Relaxed crystal structures

TlCa2IrO6 (C2/m), relaxed in r2SCAN:
{"group": "C2/m", "cell": {"a": 10.304, "b": 3.194, "c": 7.655, "beta": 90.8}, "sites": [["Tl", "2a", 0, 0, 0], ["Ca", "4i", 0.2507, 0, 0.2404], ["Ir", "2c", 0, 0, 0.5], ["O", "4i", 0.0884, 0, 0.7193], ["O", "4i", 0.3554, 0, 0.944], ["O", "4i", 0.3872, 0, 0.5642]]}

Sr2YIrO6 (P21/c), relaxed in r2SCAN:
{"group": "P2_1/n", "cell": {"a": 5.781, "b": 5.805, "c": 8.183, "beta": 89.55}, "sites": [["Sr", "4e", 0.0072, 0.033, 0.2513], ["Y", "2c", 0.5, 0, 0.5], ["Ir", "2b", 0.5, 0, 0], ["O", "4e", 0.3013, 0.2705, 0.0379], ["O", "4e", 0.2686, 0.299, 0.4642], ["O", "4e", 0.9303, 0.4855, 0.2657]]}

Na2Ba2Ir2O9 (P-3m1), relaxed in r2SCAN:
{"group": "P-3m1", "cell": {"a": 5.713, "c": 7.076}, "sites": [["Na", "1a", 0, 0, 0], ["Na", "1b", 0, 0, 0.5], ["Ba", "2d", "1/3", "2/3", 0.3331], ["Ir", "2d", "1/3", "2/3", 0.8396], ["O", "3e", 0.5, 0, 0], ["O", "6i", 0.1793, 0.8207, 0.6892]]}

Na2Sr2Ir2O9 (P321), relaxed in r2SCAN:
{"group": "P321", "cell": {"a": 5.638, "c": 6.886}, "sites": [["Sr", "2d", "1/3", "2/3", 0.6653], ["Na", "1a", 0, 0, 0], ["Na", "1b", 0, 0, 0.5], ["Ir", "2d", "1/3", "2/3", 0.1623], ["O", "3e", 0.4415, 0, 0], ["O", "6g", 0.1319, 0.771, 0.3166]]}

Li2Ba2Ir2O9 (P-3m1), relaxed in r2SCAN:
{"group": "P-3m1", "cell": {"a": 5.682, "c": 7.121}, "sites": [["Ba", "2d", "1/3", "2/3", 0.6513], ["Li", "2c", 0, 0, 0.2483], ["Ir", "2d", "1/3", "2/3", 0.1539], ["O", "3e", 0.5, 0, 0], ["O", "6i", 0.1804, 0.8196, 0.3112]]}

K2Be2Ir2O9 (P-3m1), relaxed in r2SCAN:
{"group": "P-3m1", "cell": {"a": 5.343, "c": 7.579}, "sites": [["K", "2d", "1/3", "2/3", 0.6148], ["Be", "2c", 0, 0, 0.2719], ["Ir", "2d", "1/3", "2/3", 0.1438], ["O", "3e", 0.5, 0, 0], ["O", "6i", 0.1662, 0.8338, 0.2913]]}

Li2Ba2Ir2O9 (C2), relaxed in r2SCAN:
{"group": "C2", "cell": {"a": 9.643, "b": 5.432, "c": 8.063, "beta": 114.36}, "sites": [["Li", "4c", 0.0609, 0, 0.1708], ["Ba", "4c", 0.2138, 0.0404, 0.6368], ["Ir", "4c", 0.1153, 0.5753, 0.8479], ["O", "2a", 0, 0.69, 0], ["O", "4c", 0.0103, 0.305, 0.2463], ["O", "4c", 0.0215, 0.7831, 0.331], ["O", "4c", 0.2246, 0.5222, 0.7042], ["O", "4c", 0.2436, 0.8723, 0.9551]]}

K2Ca2Ir2O9 (C2), relaxed in r2SCAN:
{"group": "C2", "cell": {"a": 9.757, "b": 5.61, "c": 7.207, "beta": 90.8}, "sites": [["K", "4c", 0.165, 0, 0.3354], ["Ca", "2a", 0, 0.4874, 0], ["Ca", "2b", 0, 0.5041, 0.5], ["Ir", "4c", 0.1691, 0.0065, 0.845], ["O", "2a", 0, 0.0638, 0], ["O", "4c", 0.0861, 0.7346, 0.7427], ["O", "4c", 0.0907, 0.2056, 0.6702], ["O", "4c", 0.1695, 0.4841, 0.29], ["O", "4c", 0.2433, 0.3001, 0.9677]]}
